Relaxed crystal structures

CsTlO2 (R-3m), relaxed in HSE06+D3:
{"group": "R-3m", "cell": {"a": 3.489, "c": 19.822}, "sites": [["Tl", "3a", 0, 0, 0], ["Cs", "3b", 0, 0, 0.5], ["O", "6c", 0, 0, 0.2762]]}

TlLuO2 (R-3m), relaxed in HSE06+D3:
{"group": "R-3m", "cell": {"a": 3.37, "c": 19.177}, "sites": [["Tl", "3a", 0, 0, 0], ["Lu", "3b", 0, 0, 0.5], ["O", "6c", 0, 0, 0.2242]]}

TlTaN2 (R-3m), relaxed in HSE06+D3:
{"group": "R-3m", "cell": {"a": 3.131, "c": 19.687}, "sites": [["Tl", "3a", 0, 0, 0], ["Ta", "3b", 0, 0, 0.5], ["N", "6c", 0, 0, 0.2204]]}

TlLuS2 (R-3m), relaxed in HSE06+D3:
{"group": "R-3m", "cell": {"a": 3.877, "c": 22.184}, "sites": [["Tl", "3a", 0, 0, 0], ["Lu", "3b", 0, 0, 0.5], ["S", "6c", 0, 0, 0.2327]]}

TlO (R-3m), relaxed in HSE06+D3:
{"group": "R-3m", "cell": {"a": 3.411, "c": 19.029}, "sites": [["Tl", "3a", 0, 0, 0], ["Tl", "3b", 0, 0, 0.5], ["O", "6c", 0, 0, 0.2726]]}

HgTl2O (R-3m), relaxed in HSE06+D3:
{"group": "R-3m", "cell": {"a": 3.457, "c": 27.303}, "sites": [["Hg", "3a", 0, 0, 0], ["O", "3b", 0, 0, 0.5], ["Tl", "6c", 0, 0, 0.2222]]}

TlIrO2 (R-3m), relaxed in HSE06+D3:
{"group": "R-3m", "cell": {"a": 3.248, "c": 17.572}, "sites": [["Tl", "3a", 0, 0, 0], ["Ir", "3b", 0, 0, 0.5], ["O", "6c", 0, 0, 0.2159]]}

CsTlO2 (C2/c), relaxed in HSE06+D3:
{"group": "C2/c", "cell": {"a": 9.981, "b": 9.981, "c": 13.873, "beta": 100.36}, "sites": [["Cs", "8f", 0.4661, 0.1885, 0.1166], ["Cs", "8f", 0.214, 0.0622, 0.6049], ["Tl", "8f", 0.3992, 0.187, 0.8431], ["Tl", "8f", 0.1481, 0.0637, 0.3415], ["O", "4e", 0, 0.9422, 0.25], ["O", "4e", 0, 0.4338, 0.25], ["O", "8f", 0.2053, 0.438, 0.0701], ["O", "8f", 0.2457, 0.1886, 0.2495], ["O", "8f", 0.4541, 0.3122, 0.5678]]}

CsTlO2 (P63/mmc), relaxed in HSE06+D3:
{"group": "P6_3/mmc", "cell": {"a": 3.49, "c": 13.172}, "sites": [["Tl", "2a", 0, 0, 0], ["Cs", "2d", "1/3", "2/3", 0.75], ["O", "4f", "1/3", "2/3", 0.0859]]}

CsTlO2 (I-42d), relaxed in HSE06+D3:
{"group": "I-42d", "cell": {"a": 6.475, "c": 8.008}, "sites": [["Tl", "4a", 0, 0, 0], ["Cs", "4b", 0, 0, 0.5], ["O", "8d", 0.1482, 0.25, 0.125]]}
